Relaxed point defects in NiPd3Si4 (Pm)

Each is one defect in a periodic cell, named by the atoms that it adds and removes. Nearby atoms may have rearranged, and its site needn't be the most stable one. Unless it was free, the lattice is the bulk crystal's, which may come from another functional.

One Pd vacancy (Ni8Pd23Si32), relaxed in r2SCAN:
63
Lattice="-5.4892 6.8309 5.9906 10.9784 0 -11.9812 -10.9753 0 -0.0356" pbc="T T T"
Ni 0.034 0.008 -10.867
Pd 2.807 0.018 -10.164
Pd 8.228 0.028 -10.136
Si -0.908 1.708 -9.546
Si 4.655 1.708 -9.369
Si 0.935 0.006 -8.656
Si 0.935 3.41 -8.656
Si 6.36 0.123 -8.579
Si 6.36 3.293 -8.579
Pd -2.816 1.708 -7.814
Pd 2.792 1.708 -7.799
Pd -0.024 1.708 -7.152
Pd -0.024 5.091 -7.118
Pd 5.479 5.089 -7.129
Si -1.747 0.009 -6.41
Si 3.853 0.042 -6.43
Si -1.747 3.407 -6.41
Si 3.853 3.373 -6.43
Si -4.134 1.708 -5.654
Si 1.693 1.708 -5.509
Si -3.783 5.112 -5.512
Si 1.69 5.124 -5.49
Ni 0.027 0.025 -4.864
Ni 0.027 3.391 -4.864
Ni 0.026 6.823 -4.871
Ni -5.459 3.49 -4.85
Pd 2.797 0.006 -4.179
Pd -2.74 0.073 -4.196
Pd -2.74 3.343 -4.196
Pd 2.797 3.409 -4.179
Si -6.359 1.708 -3.618
Si -0.911 5.095 -3.564
Si -0.91 1.708 -3.539
Si -6.394 5.172 -3.528
Si -4.574 3.444 -2.655
Si 0.929 3.428 -2.657
Pd -8.236 1.708 -1.891
Pd -8.235 5.12 -1.87
Pd -2.738 5.117 -1.857
Pd -2.751 1.708 -1.841
Pd -5.519 1.708 -1.171
Pd -0.019 1.708 -1.132
Pd -5.513 5.156 -1.127
Pd -0.01 5.158 -1.139
Si -7.212 0.001 -0.432
Si -7.212 3.414 -0.432
Si -1.725 3.424 -0.406
Si -9.274 1.708 0.457
Si -3.824 1.708 0.468
Si -9.272 5.134 0.479
Si -3.799 5.122 0.501
Ni -10.945 3.407 1.114
Ni -5.463 3.423 1.119
Ni -10.948 6.756 1.141
Pd -8.172 3.397 1.818
Pd -2.75 3.388 1.845
Si -6.401 5.151 2.426
Si -11.883 5.074 2.463
Si -10.064 6.803 3.335
Si -4.56 6.819 3.333
Pd -13.724 5.127 4.12
Pd -8.227 5.129 4.134
Si -7.215 6.823 5.585
